Relaxed surfaces of RuCd2Cl6 (Pnnm)

Miller indices refer to the conventional cell with roughly a = 5.8 Å, b = 6.0 Å, c = 11.4 Å. A slab's termination, or an adsorbate's site, needn't be the most stable one. Unless it was free, the lattice is the bulk crystal's, which may come from another functional.

A (011) slab (8 Cd, 24 Cl and 4 Ru atoms), relaxed in r2SCAN+rVV10:
36
Lattice="5.7509 0 0 0 12.9672 0 0 0 23.3763" pbc="T T F"
Cl 4.337 1.838 7.139
Cl 4.29 8.322 7.139
Cl 0.968 4.112 7.297
Cl 1.907 10.596 7.297
Cd 5.485 6.265 7.727
Cd 3.141 12.749 7.727
Cl 1.211 0.851 9.011
Ru 5.582 2.802 8.957
Cl 4.041 4.599 8.983
Cl 1.664 7.334 9.011
Ru 3.044 9.286 8.957
Cl 4.585 11.083 8.983
Cl 4.315 1.531 10.553
Cl 4.312 8.015 10.553
Cl 1.246 3.751 10.753
Cl 1.629 10.234 10.753
Cd 2.801 5.879 10.916
Cd 0.074 12.363 10.916
Cd 2.95 2.626 12.46
Cd 5.677 9.11 12.46
Cl 4.505 4.755 12.623
Cl 4.122 11.238 12.623
Cl 1.439 0.491 12.823
Cl 1.436 6.974 12.823
Cl 4.087 1.171 14.365
Cl 1.71 3.906 14.393
Ru 0.169 5.703 14.42
Cl 4.54 7.655 14.365
Cl 1.165 10.39 14.393
Ru 2.706 12.187 14.42
Cd 0.266 2.24 15.649
Cd 2.61 8.724 15.649
Cl 4.783 4.393 16.079
Cl 3.844 10.877 16.079
Cl 1.461 0.184 16.237
Cl 1.414 6.667 16.237

A (101) slab (8 Cd, 24 Cl and 4 Ru atoms), relaxed in r2SCAN+rVV10 with the first 12 atoms held:
36
Lattice="6.0633 0 0 0 12.8241 0 0 0 23.5298" pbc="T T F"
Cl 1.049 0.636 10.426
Cl 1.983 7.048 10.426
Cd 3.032 4.692 10.919
Cd 0 11.104 10.919
Cl 3.922 2.247 11.18
Cl 5.173 8.659 11.18
Cl 0.89 4.094 12.35
Cl 2.142 10.507 12.35
Cd 0 1.65 12.61
Cd 3.032 8.062 12.61
Cl 4.08 5.705 13.103
Cl 5.015 12.117 13.103
Cl 0.71 6.386 7.25
Cl 2.322 12.798 7.25
Cl 5.023 1.783 7.839
Cl 4.072 8.195 7.839
Cd 5.966 4.055 7.927
Cd 3.129 10.467 7.927
Cl 2.301 3.398 8.647
Cl 0.73 9.81 8.647
Ru 3.102 1.202 9.175
Ru 5.993 7.615 9.175
Cl 5.175 5.512 9.828
Cl 3.92 11.925 9.828
Cl 2.143 0.829 13.701
Cl 0.888 7.241 13.701
Ru 0.071 5.139 14.355
Ru 2.961 11.551 14.355
Cl 5.333 2.943 14.883
Cl 3.762 9.355 14.883
Cd 2.934 2.286 15.602
Cd 0.097 8.698 15.602
Cl 1.992 4.558 15.69
Cl 1.04 10.971 15.69
Cl 5.353 6.367 16.279
Cl 3.742 12.779 16.279

A (110) slab (12 Cd, 36 Cl and 6 Ru atoms), relaxed in r2SCAN+rVV10:
54
Lattice="8.3569 0 0 0 11.4623 0 0 0 26.3817" pbc="T T F"
Cl 0.513 0 7.275
Cl 0.421 3.981 7.396
Cl 0.421 7.481 7.396
Cl 5.863 1.761 8.484
Cl 6.137 5.731 8.533
Cl 5.863 9.701 8.484
Cd 0.222 1.911 8.89
Cd 0.222 9.551 8.89
Ru 0.21 5.731 8.992
Ru 4.384 0 9.123
Cd 4.432 3.829 9.145
Cd 4.432 7.633 9.145
Cl 2.642 5.731 9.181
Cl 2.87 1.791 9.48
Cl 2.87 9.671 9.48
Cl 8.327 3.931 10.589
Cl 8.327 7.531 10.589
Cl 0.014 0 10.799
Cl 5.006 0 11.346
Cl 4.997 3.96 11.651
Cl 4.997 7.502 11.651
Cl 2.251 5.731 12.708
Cl 2.017 1.769 12.874
Cl 2.017 9.693 12.874
Ru 0.442 0 13.191
Cd 4.62 1.875 13.191
Cd 0.442 3.856 13.191
Ru 4.62 5.731 13.191
Cd 0.442 7.606 13.191
Cd 4.62 9.588 13.191
Cl 7.223 1.769 13.508
Cl 7.223 9.693 13.508
Cl 6.989 5.731 13.674
Cl 4.243 3.96 14.731
Cl 4.243 7.502 14.731
Cl 4.234 0 15.036
Cl 0.87 0 15.583
Cl 0.913 3.931 15.792
Cl 0.913 7.531 15.792
Cl 6.37 1.791 16.902
Cl 6.37 9.671 16.902
Cd 4.808 3.829 17.236
Cl 6.598 5.731 17.2
Cd 4.808 7.633 17.236
Ru 4.856 0 17.259
Ru 0.673 5.731 17.39
Cd 0.661 1.911 17.492
Cd 0.661 9.551 17.492
Cl 3.103 5.731 17.848
Cl 3.377 1.761 17.898
Cl 3.377 9.701 17.898
Cl 0.462 3.981 18.986
Cl 0.462 7.481 18.986
Cl 0.37 0 19.107

A (010) slab (8 Cd, 24 Cl and 4 Ru atoms), relaxed in r2SCAN+rVV10:
36
Lattice="5.7509 0 0 0 11.4623 0 0 0 25.6126" pbc="T T F"
Cl 0.843 5.731 6.849
Cl 1.27 1.74 7.286
Cl 1.27 9.723 7.286
Cd 0.142 3.811 8.301
Cd 0.142 7.651 8.301
Ru 0.078 0 8.355
Cl 4.419 1.793 9.099
Cl 4.419 9.67 9.099
Cl 4.207 5.731 9.27
Cl 1.404 0 10.249
Cl 1.569 3.959 10.457
Cl 1.569 7.504 10.457
Cd 2.958 1.899 11.278
Ru 2.921 5.731 11.301
Cd 2.958 9.564 11.278
Cl 4.268 3.966 12.186
Cl 4.268 7.496 12.186
Cl 4.443 0 12.294
Cl 1.568 5.731 13.319
Cl 1.393 1.765 13.426
Cl 1.393 9.697 13.426
Ru 0.046 0 14.311
Cd 0.082 3.833 14.335
Cd 0.082 7.63 14.335
Cl 4.445 1.772 15.156
Cl 4.445 9.69 15.156
Cl 4.28 5.731 15.363
Cl 1.331 0 16.343
Cl 1.544 3.939 16.513
Cl 1.544 7.524 16.513
Cd 3.018 1.92 17.311
Ru 2.954 5.731 17.257
Cd 3.018 9.542 17.311
Cl 4.146 3.991 18.327
Cl 4.146 7.471 18.327
Cl 3.718 0 18.763

A (100) slab (8 Cd, 24 Cl and 4 Ru atoms), relaxed in r2SCAN+rVV10:
36
Lattice="6.0633 0 0 0 11.4623 0 0 0 26.0414" pbc="T T F"
Cl 0.437 5.731 7.117
Cl 0.779 1.727 7.402
Cl 0.779 9.736 7.402
Cd 0.082 3.809 8.696
Cd 0.082 7.654 8.696
Ru 0.078 0 8.861
Cl 2.103 0 9.979
Cl 5.238 1.805 10.141
Cl 5.238 9.658 10.141
Cl 2.254 3.958 10.182
Cl 5.02 5.731 10.176
Cl 2.254 7.504 10.182
Cd 3.061 1.887 11.606
Ru 3.084 5.731 11.56
Cd 3.061 9.576 11.606
Cl 3.944 3.967 12.923
Cl 1.055 5.731 12.911
Cl 3.944 7.495 12.923
Cl 4.087 0 13.13
Cl 0.913 1.764 13.119
Cl 0.913 9.698 13.119
Cd 0.029 3.844 14.435
Cd 0.029 7.618 14.435
Ru 0.052 0 14.481
Cl 1.988 0 15.866
Cl 5.286 1.773 15.86
Cl 2.207 3.926 15.9
Cl 2.207 7.536 15.9
Cl 5.286 9.689 15.86
Cl 5.134 5.731 16.062
Ru 3.11 5.731 17.181
Cd 3.113 1.922 17.346
Cd 3.113 9.54 17.346
Cl 3.811 4.005 18.64
Cl 3.811 7.458 18.64
Cl 3.468 0 18.924
